Relaxed structures from a DFT study of Y on Cu's site at the 1/2⟨110⟩ edge dislocation in Cu (Fm-3m)

They can include metastable forms and reference structures, such as a clean host or a free molecule. Learned potentials proposed many of the starting structures, and made any amorphous part.

The defect in the dipole's cell (Cu743Y), relaxed in PBEsol with the first 502 atoms held:
744
Lattice="39.2928 0 0 0.0652 24.6673 2.1821 0 0 8.7284" pbc="T T T"
Cu 12.999 1.242 0.629
Cu 15.63 1.194 0.639
Cu 18.799 7.198 0.646
Cu 26.096 0.787 0.714
Cu 28.706 0.751 0.716
Cu 31.32 0.75 0.717
Cu 33.928 0.782 0.716
Cu 23.487 0.863 0.704
Cu 36.534 0.855 0.705
Cu 20.872 0.974 0.684
Cu 39.145 0.963 0.687
Cu 18.251 1.096 0.66
Cu 4.413 7.314 0.707
Cu 16.393 7.328 0.745
Cu 6.801 7.376 0.841
Cu 14.007 7.36 0.882
Cu 9.194 7.347 0.952
Cu 11.606 7.337 0.968
Cu 11.69 3.262 1.247
Cu 1.09 3.043 1.344
Cu 19.637 3.057 1.338
Cu 3.714 3.163 1.313
Cu 6.355 3.248 1.277
Cu 14.358 3.248 1.267
Cu 17.007 3.177 1.303
Cu 9.016 3.266 1.251
Cu 25.071 9.005 1.345
Cu 27.552 8.967 1.328
Cu 30.038 8.955 1.322
Cu 32.524 8.962 1.328
Cu 35.009 8.998 1.342
Cu 27.433 2.8 1.384
Cu 30.016 2.782 1.385
Cu 32.599 2.797 1.386
Cu 35.184 2.846 1.381
Cu 22.25 2.94 1.364
Cu 24.846 2.852 1.379
Cu 37.776 2.931 1.367
Cu 22.6 9.085 1.366
Cu 37.483 9.075 1.36
Cu 0.648 9.191 1.385
Cu 20.147 9.207 1.397
Cu 17.708 9.346 1.448
Cu 25.18 15.216 1.362
Cu 34.923 15.206 1.37
Cu 22.742 15.31 1.433
Cu 15.269 9.433 1.52
Cu 20.303 15.45 1.482
Cu 17.848 15.568 1.511
Cu 12.832 9.444 1.587
Cu 10.356 5.27 1.825
Cu 13.034 5.269 1.841
Cu 4.961 5.233 1.935
Cu 15.742 5.24 1.909
Cu 7.671 5.276 1.856
Cu 28.846 17.306 1.912
Cu 31.258 17.299 1.918
Cu 21.044 5.02 2.031
Cu 38.989 5.01 2.039
Cu 2.3 5.124 2.001
Cu 18.425 5.138 1.986
Cu 26.448 17.282 2.005
Cu 33.654 17.268 2.021
Cu 28.745 4.833 2.072
Cu 31.298 4.831 2.073
Cu 23.625 4.925 2.056
Cu 26.189 4.862 2.068
Cu 33.853 4.858 2.071
Cu 36.414 4.918 2.061
Cu 28.811 11.034 2.053
Cu 31.277 11.031 2.054
Cu 33.744 11.046 2.075
Cu 23.883 11.112 2.106
Cu 26.346 11.054 2.075
Cu 36.209 11.102 2.103
Cu 21.429 11.22 2.137
Cu 24.061 17.325 2.143
Cu 18.982 11.357 2.171
Cu 16.533 11.468 2.212
Cu 21.652 17.459 2.234
Cu 27.432 23.404 2.246
Cu 30.076 23.39 2.249
Cu 32.718 23.4 2.246
Cu 24.803 23.457 2.235
Cu 35.344 23.451 2.234
Cu 22.181 23.559 2.213
Cu 19.561 23.681 2.189
Cu 16.947 23.789 2.17
Cu 19.193 17.585 2.266
Cu 14.316 1.224 2.814
Cu 16.941 1.15 2.831
Cu 24.998 6.94 2.784
Cu 27.512 6.899 2.781
Cu 30.03 6.886 2.78
Cu 32.547 6.896 2.782
Cu 35.064 6.934 2.784
Cu 22.495 7.017 2.787
Cu 37.572 7.008 2.784
Cu 0.765 7.115 2.794
Cu 20.02 7.13 2.805
Cu 3.209 7.248 2.841
Cu 25.143 13.148 2.826
Cu 27.597 13.119 2.782
Cu 30.048 13.114 2.764
Cu 32.5 13.112 2.784
Cu 34.956 13.138 2.828
Cu 30.013 0.746 2.898
Cu 24.791 0.82 2.893
Cu 27.4 0.765 2.898
Cu 32.625 0.761 2.899
Cu 35.231 0.814 2.894
Cu 22.18 0.915 2.877
Cu 37.838 0.906 2.879
Cu 19.562 1.036 2.854
Cu 17.591 7.269 2.869
Cu 22.69 13.235 2.871
Cu 20.244 13.369 2.907
Cu 17.794 13.494 2.938
Cu 5.608 7.36 2.953
Cu 15.2 7.36 2.996
Cu 20.692 19.578 3.042
Cu 18.099 19.684 3.009
Cu 12.81 7.347 3.118
Cu 7.995 7.365 3.088
Cu 23.334 19.458 3.099
Cu 10.399 7.336 3.155
Cu 26.039 19.384 3.182
Cu 28.735 19.375 3.229
Cu 31.409 19.37 3.226
Cu 34.108 19.375 3.173
Cu 7.683 3.263 3.444
Cu 10.353 3.264 3.428
Cu 13.026 3.259 3.437
Cu 20.946 2.996 3.534
Cu 39.077 2.984 3.539
Cu 2.4 3.104 3.512
Cu 18.324 3.12 3.504
Cu 5.032 3.214 3.477
Cu 15.685 3.222 3.467
Cu 23.833 9.04 3.537
Cu 26.311 8.982 3.518
Cu 28.795 8.958 3.506
Cu 31.281 8.956 3.506
Cu 33.767 8.975 3.517
Cu 36.248 9.031 3.533
Cu 26.4 15.2 3.506
Cu 28.835 15.202 3.456
Cu 31.267 15.197 3.458
Cu 33.703 15.189 3.514
Cu 26.14 2.821 3.565
Cu 28.725 2.787 3.567
Cu 31.308 2.786 3.568
Cu 33.891 2.817 3.567
Cu 23.549 2.892 3.555
Cu 36.479 2.884 3.558
Cu 21.371 9.142 3.562
Cu 38.715 9.129 3.553
Cu 18.926 9.278 3.602
Cu 36.143 15.245 3.589
Cu 23.96 15.253 3.582
Cu 21.523 15.38 3.643
Cu 14.05 9.445 3.74
Cu 16.489 9.4 3.664
Cu 19.077 15.513 3.68
Cu 16.613 15.611 3.704
Cu 22.108 21.536 3.732
Cu 19.487 21.659 3.703
Cu 16.885 21.76 3.683
Cu 24.745 21.429 3.769
Cu 27.402 21.386 3.801
Cu 30.075 21.38 3.811
Cu 32.746 21.379 3.798
Cu 35.399 21.422 3.766
Cu 9.018 5.274 4.016
Cu 11.693 5.269 4.009
Cu 17.093 5.196 4.133
Cu 6.315 5.265 4.074
Cu 14.385 5.262 4.051
Cu 27.644 17.294 4.13
Cu 30.053 17.308 4.084
Cu 32.459 17.282 4.141
Cu 24.909 4.889 4.246
Cu 35.132 4.884 4.25
Cu 22.338 4.968 4.228
Cu 37.699 4.961 4.234
Cu 0.993 5.065 4.204
Cu 19.741 5.077 4.194
Cu 3.622 5.183 4.154
Cu 27.579 11.041 4.244
Cu 30.044 11.031 4.232
Cu 32.511 11.035 4.245
Cu 27.468 4.844 4.253
Cu 30.021 4.828 4.255
Cu 32.575 4.841 4.255
Cu 25.114 11.077 4.273
Cu 34.978 11.068 4.271
Cu 37.438 11.149 4.3
Cu 22.654 11.16 4.304
Cu 20.205 11.288 4.336
Cu 25.255 17.287 4.257
Cu 34.846 17.277 4.274
Cu 15.642 23.831 4.346
Cu 17.758 11.419 4.373
Cu 15.305 11.501 4.418
Cu 22.862 17.388 4.38
Cu 20.428 17.526 4.438
Cu 26.115 23.425 4.424
Cu 28.753 23.394 4.43
Cu 31.399 23.391 4.43
Cu 34.033 23.419 4.424
Cu 23.492 23.503 4.407
Cu 36.653 23.495 4.406
Cu 20.87 23.62 4.383
Cu 18.253 23.739 4.361
Cu 17.949 17.636 4.453
Cu 20.872 0.974 5.048
Cu 18.251 1.096 5.024
Cu 12.999 1.242 4.993
Cu 15.63 1.194 5.003
Cu 26.254 6.915 4.964
Cu 28.771 6.889 4.962
Cu 31.288 6.888 4.963
Cu 33.806 6.911 4.966
Cu 23.744 6.974 4.967
Cu 36.32 6.966 4.966
Cu 21.253 7.069 4.975
Cu 38.819 7.058 4.969
Cu 1.993 7.179 4.992
Cu 18.799 7.198 5.011
Cu 26.37 13.128 4.984
Cu 28.823 13.116 4.951
Cu 31.274 13.112 4.952
Cu 33.728 13.119 4.987
Cu 23.916 13.183 5.031
Cu 36.183 13.174 5.033
Cu 26.096 0.787 5.079
Cu 28.706 0.751 5.08
Cu 31.32 0.75 5.081
Cu 33.928 0.782 5.08
Cu 23.487 0.863 5.068
Cu 36.534 0.855 5.07
Cu 39.145 0.963 5.051
Cu 4.413 7.314 5.071
Cu 16.393 7.328 5.109
Cu 21.467 13.3 5.072
Cu 19.02 13.436 5.105
Cu 16.565 13.54 5.136
Cu 6.801 7.376 5.206
Cu 14.007 7.36 5.246
Cu 22.005 19.517 5.248
Cu 19.391 19.634 5.205
Cu 16.812 19.727 5.182
Cu 9.194 7.347 5.316
Cu 11.606 7.337 5.332
Cu 24.681 19.411 5.322
Cu 35.464 19.403 5.313
Cu 27.392 19.376 5.395
Cu 30.071 19.374 5.415
Cu 32.754 19.367 5.389
Cu 6.355 3.248 5.641
Cu 14.358 3.248 5.632
Cu 9.016 3.266 5.615
Cu 11.69 3.262 5.612
Cu 30.051 15.202 5.632
Cu 27.433 2.8 5.749
Cu 35.184 2.846 5.746
Cu 22.25 2.94 5.728
Cu 24.846 2.852 5.743
Cu 37.776 2.931 5.731
Cu 1.09 3.043 5.708
Cu 19.637 3.057 5.702
Cu 3.714 3.163 5.677
Cu 17.007 3.177 5.668
Cu 25.071 9.005 5.709
Cu 27.552 8.967 5.693
Cu 30.038 8.955 5.686
Cu 32.524 8.962 5.692
Cu 35.009 8.998 5.707
Cu 22.6 9.085 5.73
Cu 37.483 9.075 5.724
Cu 25.18 15.216 5.727
Cu 27.619 15.199 5.657
Cu 32.484 15.189 5.662
Cu 34.923 15.206 5.734
Cu 30.016 2.782 5.75
Cu 32.599 2.797 5.75
Cu 0.648 9.191 5.75
Cu 20.147 9.207 5.761
Cu 17.708 9.346 5.812
Cu 22.742 15.31 5.798
Cu 20.303 15.45 5.846
Cu 15.269 9.433 5.884
Cu 17.848 15.568 5.875
Cu 23.424 21.477 5.933
Cu 20.795 21.598 5.898
Cu 18.184 21.713 5.874
Cu 12.832 9.444 5.951
Cu 26.071 21.399 5.969
Cu 28.737 21.382 5.991
Cu 31.411 21.378 5.99
Cu 34.075 21.391 5.966
Cu 7.671 5.276 6.22
Cu 10.356 5.27 6.189
Cu 13.034 5.268 6.205
Cu 18.425 5.138 6.35
Cu 4.961 5.233 6.299
Cu 15.742 5.24 6.273
Cu 28.846 17.306 6.276
Cu 31.258 17.299 6.282
Cu 28.745 4.833 6.436
Cu 31.298 4.831 6.437
Cu 23.625 4.925 6.421
Cu 26.189 4.862 6.432
Cu 33.853 4.858 6.435
Cu 36.414 4.918 6.425
Cu 21.044 5.02 6.395
Cu 38.989 5.01 6.403
Cu 2.3 5.124 6.365
Cu 28.811 11.034 6.417
Cu 31.277 11.031 6.418
Cu 33.744 11.046 6.439
Cu 26.346 11.054 6.439
Cu 26.448 17.282 6.369
Cu 33.654 17.268 6.385
Cu 23.883 11.112 6.471
Cu 36.209 11.102 6.468
Cu 21.429 11.22 6.501
Cu 18.982 11.357 6.535
Cu 24.061 17.325 6.507
Cu 16.947 23.789 6.534
Cu 16.533 11.468 6.577
Cu 21.652 17.459 6.599
Cu 19.193 17.585 6.631
Cu 27.432 23.404 6.61
Cu 30.076 23.39 6.613
Cu 32.718 23.4 6.61
Cu 24.803 23.457 6.599
Cu 35.344 23.451 6.598
Cu 22.181 23.559 6.577
Cu 19.561 23.681 6.553
Cu 24.998 6.94 7.148
Cu 27.512 6.899 7.145
Cu 30.03 6.886 7.144
Cu 32.547 6.896 7.146
Cu 35.064 6.934 7.148
Cu 37.572 7.008 7.148
Cu 27.597 13.119 7.146
Cu 30.049 13.114 7.128
Cu 32.5 13.112 7.148
Cu 22.18 0.915 7.241
Cu 37.838 0.906 7.243
Cu 19.562 1.036 7.218
Cu 14.316 1.224 7.178
Cu 16.941 1.15 7.195
Cu 22.495 7.017 7.151
Cu 0.765 7.115 7.157
Cu 20.02 7.13 7.168
Cu 3.209 7.248 7.204
Cu 17.591 7.269 7.233
Cu 25.143 13.148 7.19
Cu 34.956 13.138 7.192
Cu 22.69 13.235 7.235
Cu 30.013 0.746 7.262
Cu 24.791 0.82 7.256
Cu 27.4 0.765 7.262
Cu 32.625 0.761 7.263
Cu 35.231 0.814 7.258
Cu 5.608 7.36 7.316
Cu 20.244 13.369 7.271
Cu 17.794 13.494 7.303
Cu 15.2 7.36 7.36
Cu 20.692 19.578 7.406
Cu 18.099 19.684 7.374
Cu 10.399 7.336 7.519
Cu 12.809 7.347 7.482
Cu 7.995 7.365 7.452
Cu 26.039 19.384 7.546
Cu 34.108 19.375 7.537
Cu 23.334 19.458 7.463
Cu 28.735 19.375 7.593
Cu 31.409 19.37 7.59
Cu 5.032 3.214 7.841
Cu 15.685 3.222 7.83
Cu 7.683 3.263 7.808
Cu 10.353 3.264 7.792
Cu 13.026 3.259 7.801
Cu 28.835 15.202 7.82
Cu 31.267 15.197 7.823
Cu 26.14 2.821 7.929
Cu 28.725 2.787 7.931
Cu 31.308 2.786 7.932
Cu 33.891 2.817 7.931
Cu 23.549 2.892 7.919
Cu 36.479 2.884 7.921
Cu 20.946 2.996 7.898
Cu 39.077 2.984 7.902
Cu 2.4 3.104 7.875
Cu 18.324 3.12 7.868
Cu 23.833 9.04 7.901
Cu 26.311 8.982 7.882
Cu 28.795 8.958 7.869
Cu 31.281 8.956 7.869
Cu 33.767 8.975 7.881
Cu 36.248 9.031 7.896
Cu 21.371 9.142 7.926
Cu 38.715 9.129 7.917
Cu 26.4 15.2 7.871
Cu 33.703 15.189 7.878
Cu 23.96 15.253 7.947
Cu 18.926 9.278 7.965
Cu 16.489 9.4 8.028
Cu 36.143 15.245 7.954
Cu 21.523 15.379 8.007
Cu 19.077 15.513 8.045
Cu 16.885 21.76 8.048
Cu 14.05 9.445 8.104
Cu 16.613 15.611 8.069
Cu 24.745 21.429 8.134
Cu 35.399 21.422 8.13
Cu 22.108 21.536 8.097
Cu 19.487 21.659 8.067
Cu 27.402 21.386 8.165
Cu 30.075 21.38 8.176
Cu 32.746 21.379 8.162
Cu 6.315 5.265 8.438
Cu 9.018 5.274 8.38
Cu 11.693 5.269 8.373
Cu 14.385 5.262 8.414
Cu 30.053 17.308 8.448
Cu 3.622 5.183 8.518
Cu 17.093 5.196 8.497
Cu 27.644 17.294 8.494
Cu 32.459 17.282 8.506
Cu 27.468 4.844 8.616
Cu 30.021 4.828 8.618
Cu 32.575 4.841 8.619
Cu 24.909 4.889 8.609
Cu 35.132 4.884 8.613
Cu 22.338 4.968 8.592
Cu 37.699 4.961 8.597
Cu 0.993 5.065 8.568
Cu 19.741 5.077 8.558
Cu 27.579 11.041 8.608
Cu 30.044 11.031 8.596
Cu 32.511 11.035 8.608
Cu 25.114 11.077 8.637
Cu 34.978 11.068 8.635
Cu 25.255 17.287 8.622
Cu 34.846 17.277 8.638
Cu 37.438 11.149 8.663
Cu 22.654 11.16 8.668
Cu 20.205 11.288 8.699
Cu 17.758 11.419 8.737
Cu 22.862 17.388 8.744
Cu 20.87 23.62 8.748
Cu 18.253 23.739 8.725
Cu 15.642 23.831 8.711
Cu 15.305 11.501 8.782
Cu 20.428 17.526 8.803
Cu 17.949 17.636 8.818
Cu 26.115 23.425 8.789
Cu 28.753 23.394 8.795
Cu 31.399 23.391 8.795
Cu 34.033 23.419 8.789
Cu 23.492 23.503 8.771
Cu 36.653 23.495 8.771
Cu 26.254 6.915 9.328
Cu 28.771 6.889 9.326
Cu 31.288 6.888 9.327
Cu 33.806 6.911 9.329
Cu 23.744 6.974 9.331
Cu 36.32 6.966 9.33
Cu 21.253 7.069 9.338
Cu 38.819 7.058 9.332
Cu 26.37 13.128 9.349
Cu 28.823 13.116 9.315
Cu 31.274 13.112 9.317
Cu 1.993 7.179 9.356
Cu 33.728 13.119 9.352
Cu 23.916 13.183 9.396
Cu 36.183 13.174 9.398
Cu 21.467 13.3 9.436
Cu 19.02 13.436 9.47
Cu 16.565 13.54 9.501
Cu 16.812 19.727 9.546
Cu 22.005 19.517 9.613
Cu 19.391 19.634 9.57
Cu 24.681 19.411 9.687
Cu 35.464 19.403 9.677
Cu 27.392 19.376 9.76
Cu 30.071 19.374 9.78
Cu 32.754 19.367 9.753
Cu 27.619 15.199 10.022
Cu 30.051 15.202 9.997
Cu 32.484 15.189 10.027
Cu 18.184 21.713 10.239
Cu 26.071 21.399 10.334
Cu 34.075 21.391 10.331
Cu 23.424 21.477 10.297
Cu 20.795 21.598 10.263
Cu 28.737 21.382 10.356
Cu 31.411 21.378 10.355
Cu 5.088 1.189 0.635
Cu 7.713 1.245 0.622
Cu 10.354 1.256 0.623
Cu 2.468 1.085 0.661
Cu 3.088 9.326 1.433
Cu 37.356 15.301 1.439
Cu 5.526 9.425 1.505
Cu 0.498 15.437 1.482
Cu 2.952 15.555 1.51
Cu 15.382 15.642 1.53
Cu 10.422 15.684 1.55
Cu 12.906 15.675 1.542
Cu 7.967 9.447 1.579
Cu 10.401 9.439 1.61
Cu 5.431 15.626 1.571
Cu 7.931 15.666 1.587
Cu 38.662 11.206 2.13
Cu 6.505 23.876 2.129
Cu 9.115 23.899 2.146
Cu 1.815 11.34 2.164
Cu 4.264 11.454 2.212
Cu 36.033 17.319 2.159
Cu 38.436 17.451 2.246
Cu 37.957 23.553 2.215
Cu 1.279 23.674 2.193
Cu 3.897 23.784 2.16
Cu 11.735 23.899 2.162
Cu 14.343 23.866 2.163
Cu 6.721 11.495 2.275
Cu 9.177 11.524 2.294
Cu 11.628 11.526 2.29
Cu 14.08 11.516 2.258
Cu 1.59 17.576 2.275
Cu 4.04 17.667 2.282
Cu 6.637 17.728 2.276
Cu 14.209 17.732 2.276
Cu 16.706 17.677 2.273
Cu 9.242 17.754 2.281
Cu 11.71 17.756 2.279
Cu 3.777 1.142 2.829
Cu 6.399 1.228 2.807
Cu 9.033 1.256 2.803
Cu 11.678 1.251 2.807
Cu 1.16 1.023 2.856
Cu 37.404 13.224 2.87
Cu 0.553 13.353 2.903
Cu 3.001 13.476 2.937
Cu 5.296 19.763 2.944
Cu 7.876 19.81 2.941
Cu 5.468 13.558 2.99
Cu 7.94 13.595 3.017
Cu 10.413 13.603 3.007
Cu 12.877 13.599 2.993
Cu 15.338 13.569 2.968
Cu 0.129 19.571 3.044
Cu 2.717 19.679 3.015
Cu 10.439 19.822 2.993
Cu 12.989 19.807 2.993
Cu 15.538 19.762 2.995
Cu 36.797 19.451 3.093
Cu 1.867 9.253 3.586
Cu 4.306 9.38 3.648
Cu 38.57 15.368 3.645
Cu 6.544 21.871 3.609
Cu 6.747 9.436 3.73
Cu 1.713 15.496 3.679
Cu 4.172 15.584 3.706
Cu 9.194 15.665 3.735
Cu 11.674 15.678 3.729
Cu 14.147 15.661 3.718
Cu 38.025 21.53 3.734
Cu 1.349 21.65 3.705
Cu 3.956 21.752 3.669
Cu 14.302 21.83 3.678
Cu 9.129 21.859 3.658
Cu 11.718 21.86 3.676
Cu 9.185 9.438 3.783
Cu 11.619 9.432 3.785
Cu 6.679 15.666 3.763
Cu 0.591 11.271 4.329
Cu 7.975 17.742 4.347
Cu 5.2 23.835 4.33
Cu 7.811 23.892 4.324
Cu 10.42 23.899 4.334
Cu 13.035 23.884 4.342
Cu 3.03 11.385 4.363
Cu 5.489 11.476 4.418
Cu 37.23 17.382 4.394
Cu 0.361 17.515 4.443
Cu 5.304 17.7 4.35
Cu 39.269 23.61 4.384
Cu 2.594 23.728 4.355
Cu 7.951 11.506 4.462
Cu 10.412 11.503 4.474
Cu 12.855 11.522 4.46
Cu 2.821 17.621 4.465
Cu 12.959 17.745 4.454
Cu 15.457 17.708 4.457
Cu 10.467 17.752 4.466
Cu 2.466 1.088 5.025
Cu 5.086 1.193 4.999
Cu 7.714 1.25 4.986
Cu 10.357 1.26 4.987
Cu 38.626 13.287 5.07
Cu 1.772 13.416 5.103
Cu 4.209 13.473 5.128
Cu 6.583 19.897 5.066
Cu 6.704 13.543 5.175
Cu 9.201 13.548 5.181
Cu 11.649 13.6 5.185
Cu 14.107 13.589 5.165
Cu 38.118 19.51 5.244
Cu 1.432 19.625 5.203
Cu 4.032 19.71 5.178
Cu 9.133 19.802 5.167
Cu 11.708 19.814 5.17
Cu 14.262 19.788 5.174
Cu 3.087 9.323 5.798
Cu 37.353 15.301 5.802
Cu 0.49 15.435 5.849
Cu 5.241 21.825 5.841
Cu 7.846 21.88 5.834
Cu 10.423 21.863 5.846
Cu 5.525 9.421 5.869
Cu 7.968 9.443 5.943
Cu 2.933 15.543 5.873
Cu 5.378 15.513 5.873
Cu 7.985 15.553 5.892
Cu 15.384 15.641 5.894
Cu 10.441 15.67 5.913
Cu 12.913 15.672 5.909
Cu 36.713 21.472 5.932
Cu 39.335 21.59 5.897
Cu 2.654 21.704 5.865
Cu 13.01 21.849 5.855
Cu 15.593 21.801 5.862
Cu 10.402 9.435 5.976
Cu 38.664 11.207 6.497
Cu 1.816 11.339 6.53
Cu 36.025 17.318 6.523
Cu 3.891 23.794 6.526
Cu 6.505 23.878 6.508
Cu 9.121 23.91 6.513
Cu 11.73 23.897 6.52
Cu 14.34 23.864 6.525
Cu 4.263 11.444 6.577
Cu 6.721 11.493 6.628
Cu 14.079 11.517 6.624
Cu 38.417 17.452 6.609
Cu 1.541 17.575 6.638
Cu 3.974 17.672 6.644
Y 6.641 17.745 6.65
Cu 14.226 17.732 6.64
Cu 16.714 17.677 6.637
Cu 9.309 17.758 6.643
Cu 11.76 17.755 6.643
Cu 37.96 23.551 6.577
Cu 1.284 23.671 6.551
Cu 9.178 11.512 6.66
Cu 11.627 11.525 6.657
Cu 1.151 1.033 7.226
Cu 3.777 1.146 7.194
Cu 6.398 1.232 7.169
Cu 9.032 1.259 7.168
Cu 11.687 1.262 7.177
Cu 37.407 13.225 7.235
Cu 0.559 13.356 7.272
Cu 3.01 13.482 7.306
Cu 15.336 13.57 7.333
Cu 5.467 13.529 7.35
Cu 7.943 13.563 7.378
Cu 10.405 13.61 7.376
Cu 12.872 13.602 7.362
Cu 0.123 19.571 7.405
Cu 2.688 19.692 7.377
Cu 10.464 19.836 7.355
Cu 12.996 19.809 7.354
Cu 15.539 19.763 7.359
Cu 5.201 19.876 7.389
Cu 7.962 19.937 7.382
Cu 36.798 19.45 7.457
Cu 1.869 9.258 7.953
Cu 4.306 9.383 8.014
Cu 38.572 15.37 8.011
Cu 1.728 15.503 8.047
Cu 14.304 21.831 8.041
Cu 6.542 21.86 8.018
Cu 9.182 21.928 8.047
Cu 11.732 21.871 8.039
Cu 6.747 9.441 8.092
Cu 9.185 9.441 8.149
Cu 4.208 15.616 8.068
Cu 9.159 15.697 8.096
Cu 11.66 15.685 8.097
Cu 14.144 15.663 8.085
Cu 38.023 21.53 8.097
Cu 1.334 21.659 8.069
Cu 3.897 21.814 8.058
Cu 11.616 9.44 8.152
Cu 6.683 15.543 8.177
Cu 0.595 11.274 8.694
Cu 3.04 11.405 8.734
Cu 39.264 23.614 8.75
Cu 2.568 23.756 8.732
Cu 5.197 23.84 8.697
Cu 7.811 23.898 8.691
Cu 10.444 23.929 8.711
Cu 13.04 23.888 8.708
Cu 5.492 11.483 8.787
Cu 7.95 11.512 8.833
Cu 10.401 11.528 8.845
Cu 12.851 11.525 8.825
Cu 37.23 17.383 8.759
Cu 0.36 17.518 8.817
Cu 2.816 17.633 8.821
Cu 12.961 17.749 8.829
Cu 15.457 17.709 8.821
Cu 10.471 17.765 8.822
Cu 5.293 17.706 8.939
Cu 7.983 17.749 8.942
Cu 38.629 13.288 9.434
Cu 1.783 13.425 9.468
Cu 4.24 13.531 9.508
Cu 11.638 13.609 9.55
Cu 14.105 13.591 9.528
Cu 6.588 19.774 9.483
Cu 9.186 19.833 9.537
Cu 11.725 19.823 9.54
Cu 14.265 19.79 9.54
Cu 6.705 13.535 9.582
Cu 9.171 13.609 9.559
Cu 38.115 19.511 9.612
Cu 1.414 19.631 9.575
Cu 3.977 19.737 9.551
Cu 2.636 21.714 10.242
Cu 5.246 21.797 10.192
Cu 15.595 21.802 10.227
Cu 7.841 21.85 10.187
Cu 10.44 21.874 10.222
Cu 13.017 21.854 10.226
Cu 36.711 21.472 10.296
Cu 39.327 21.594 10.268
